Relaxed structures: F-43m BeS(110) on F-43m ZnSe(110)

4 cells of BeS(110) on 3 of ZnSe(110), with [1-10] along [1-1-2]; the film is strained by +0.5% and +0.5% in the plane and −0.1% along its normal. The learned potential PET-MAD placed the film on the substrate, for up to three pairs of terminations. DFT then relaxed up to 6 Å on each side of the interface, with the rest of the substrate held and the rest of the film rigid, and the same atoms of each slab alone.

The interface (44 Be, 44 S, 30 Se and 30 Zn atoms), relaxed in r2SCAN+rVV10:
148
Lattice="3.9914 5.6447 0 -7.9828 5.6447 0 0 0 51.84" pbc="T T F"
Se -3.995 4.356 6.59
Se -0.003 4.356 6.59
Se -3.995 10.001 6.59
Zn -2 3.236 7.223
Zn 1.991 3.236 7.223
Zn -2 8.88 7.223
Zn -3.991 5.633 8.659
Zn 0.001 5.633 8.659
Zn -3.991 11.277 8.659
Se -5.988 7.052 8.76
Se -1.996 7.052 8.76
Se 1.995 7.052 8.76
Se -3.991 4.252 10.715
Se 0 4.252 10.715
Se -3.991 9.897 10.715
Zn -1.994 2.833 10.758
Zn 1.997 2.833 10.758
Zn -1.994 8.478 10.758
Zn 0 0 12.728
Se -1.996 1.411 12.728
Zn -3.991 5.645 12.728
Zn 0 5.645 12.728
Se -5.987 7.056 12.728
Se -1.996 7.056 12.728
Zn -1.996 2.822 14.724
Zn 1.996 2.822 14.724
Se -3.991 4.234 14.724
Se 0 4.234 14.724
Zn -1.996 8.467 14.724
Se -3.991 9.878 14.724
Zn 0 0 16.72
Se -1.996 1.411 16.72
Zn -3.991 5.645 16.72
Zn 0 5.645 16.72
Se -5.987 7.056 16.72
Se -1.996 7.056 16.72
Zn -1.996 2.822 18.715
Zn 1.996 2.822 18.715
Se -3.991 4.234 18.715
Se 0 4.234 18.715
Zn -1.996 8.467 18.715
Se -3.991 9.878 18.715
Zn 0.002 0.011 20.68
Se -2 1.422 20.713
Zn -3.991 5.652 20.693
Zn -0.007 5.653 20.689
Se -5.988 7.073 20.722
Se -1.995 7.077 20.739
Se -3.992 4.237 22.703
Se -0.02 4.226 22.682
Se -3.987 9.841 22.651
Zn -2.004 2.795 22.759
Zn 1.978 2.81 22.773
Zn -1.986 8.439 22.81
Zn 0.023 0.364 24.186
Zn -4.003 6.074 24.241
Zn -0.027 6.009 24.278
Se -1.983 1.474 24.785
Se -6.014 7.195 24.833
Se -1.999 7.186 24.898
S -0.211 5.234 27.938
S -2.238 2.443 28.021
S -6.21 5.218 27.955
S -4.219 8.059 27.972
Be -0.444 3.278 28.423
Be -4.446 6.101 28.426
Be 1.551 6.115 28.421
Be -2.43 8.899 28.402
Be -3.184 3.101 29.739
Be -7.17 5.906 29.693
Be -1.183 5.914 29.687
Be -5.174 8.736 29.7
S 0.816 2.38 29.754
S -3.18 5.215 29.762
S 2.809 5.208 29.752
S -1.182 8.025 29.761
S -2.19 2.391 31.484
Be -0.191 3.093 31.487
S -6.184 5.214 31.465
S -0.196 5.212 31.459
Be -4.185 5.923 31.491
Be 1.804 5.917 31.487
S -4.19 8.04 31.471
Be -2.192 8.738 31.488
S 0.811 2.386 33.189
Be -3.185 3.093 33.19
S -3.181 5.208 33.189
S 2.806 5.208 33.189
Be -7.177 5.915 33.19
Be -1.19 5.915 33.19
S -1.185 8.031 33.189
Be -5.181 8.738 33.19
S -2.183 2.386 34.908
Be -0.192 3.093 34.908
S -6.174 5.208 34.908
S -0.187 5.208 34.908
Be -4.183 5.915 34.908
Be 1.804 5.915 34.908
S -4.179 8.031 34.908
Be -2.188 8.738 34.908
S 0.811 2.386 36.627
Be -3.185 3.093 36.627
S -3.181 5.208 36.627
S 2.806 5.208 36.627
Be -7.177 5.915 36.627
Be -1.19 5.915 36.627
S -1.185 8.031 36.627
Be -5.181 8.738 36.627
S -2.183 2.386 38.345
Be -0.192 3.093 38.346
S -6.174 5.208 38.345
S -0.187 5.208 38.345
Be -4.183 5.915 38.346
Be 1.804 5.915 38.346
S -4.179 8.031 38.345
Be -2.188 8.738 38.346
S 0.811 2.386 40.064
Be -3.185 3.093 40.065
S -3.181 5.208 40.064
S 2.806 5.208 40.064
Be -7.177 5.915 40.065
Be -1.19 5.915 40.065
S -1.185 8.031 40.064
Be -5.181 8.738 40.065
S -2.189 2.39 41.783
Be -0.194 3.096 41.755
S -6.18 5.212 41.783
S -0.193 5.212 41.783
Be -4.185 5.918 41.755
Be 1.802 5.918 41.755
S -4.185 8.035 41.783
Be -2.189 8.74 41.755
S 0.815 2.386 43.481
Be -3.182 3.095 43.534
S -3.177 5.208 43.481
S 2.811 5.208 43.481
Be -7.173 5.917 43.534
Be -1.186 5.917 43.534
S -1.181 8.031 43.481
Be -5.177 8.74 43.534
Be -0.469 3.293 44.788
Be -4.46 6.115 44.788
Be 1.527 6.115 44.788
Be -2.464 8.937 44.788
S -2.228 2.42 45.276
S -6.219 5.242 45.276
S -0.232 5.242 45.276
S -4.224 8.064 45.276

The strained slab of F-43m BeS(110) alone (44 Be and 44 S atoms), relaxed in r2SCAN+rVV10:
88
Lattice="3.9914 5.6447 0 -7.9828 5.6447 0 0 0 30.72" pbc="T T F"
S -2.222 2.406 6.7
S -6.214 5.228 6.7
S -0.226 5.229 6.7
S -4.218 8.051 6.701
Be -0.453 3.272 7.166
Be -4.444 6.094 7.166
Be 1.543 6.094 7.166
Be -2.449 8.916 7.166
Be -3.181 3.084 8.435
Be -7.172 5.906 8.435
Be -1.185 5.906 8.435
Be -5.177 8.729 8.435
S 0.812 2.377 8.496
S -3.179 5.199 8.496
S 2.808 5.199 8.496
S -1.183 8.021 8.496
S -2.192 2.384 10.203
Be -0.193 3.087 10.226
S -6.183 5.206 10.203
S -0.196 5.206 10.203
Be -4.185 5.91 10.226
Be 1.803 5.91 10.226
S -4.188 8.028 10.203
Be -2.189 8.732 10.226
S 0.811 2.377 11.922
Be -3.185 3.084 11.923
S -3.18 5.2 11.922
S 2.807 5.2 11.922
Be -7.176 5.907 11.923
Be -1.189 5.907 11.923
S -1.185 8.022 11.922
Be -5.181 8.729 11.923
S -2.183 2.377 13.641
Be -0.191 3.084 13.642
S -6.174 5.2 13.641
S -0.187 5.2 13.641
Be -4.183 5.907 13.642
Be 1.804 5.907 13.642
S -4.178 8.022 13.641
Be -2.187 8.729 13.642
S 0.811 2.377 15.36
Be -3.185 3.084 15.361
S -3.18 5.2 15.36
S 2.807 5.2 15.36
Be -7.176 5.907 15.361
Be -1.189 5.907 15.361
S -1.185 8.022 15.36
Be -5.181 8.729 15.361
S -2.183 2.377 17.079
Be -0.191 3.084 17.079
S -6.174 5.2 17.079
S -0.187 5.2 17.079
Be -4.183 5.907 17.079
Be 1.804 5.907 17.079
S -4.178 8.022 17.079
Be -2.187 8.729 17.079
S 0.811 2.377 18.797
Be -3.185 3.084 18.798
S -3.18 5.2 18.797
S 2.807 5.2 18.797
Be -7.176 5.907 18.798
Be -1.189 5.907 18.798
S -1.185 8.022 18.797
Be -5.181 8.729 18.798
S -2.189 2.381 20.516
Be -0.193 3.087 20.488
S -6.18 5.204 20.516
S -0.193 5.204 20.516
Be -4.185 5.909 20.488
Be 1.803 5.909 20.488
S -4.184 8.026 20.516
Be -2.189 8.732 20.488
S 0.815 2.377 22.215
S -3.176 5.2 22.215
S 2.811 5.2 22.215
S -1.18 8.022 22.215
Be -3.181 3.086 22.268
Be -7.173 5.909 22.268
Be -1.186 5.909 22.268
Be -5.177 8.731 22.268
Be -0.468 3.284 23.522
Be -4.46 6.106 23.522
Be 1.528 6.106 23.522
Be -2.464 8.929 23.522
S -2.228 2.411 24.009
S -6.219 5.233 24.009
S -0.232 5.233 24.009
S -4.223 8.056 24.009
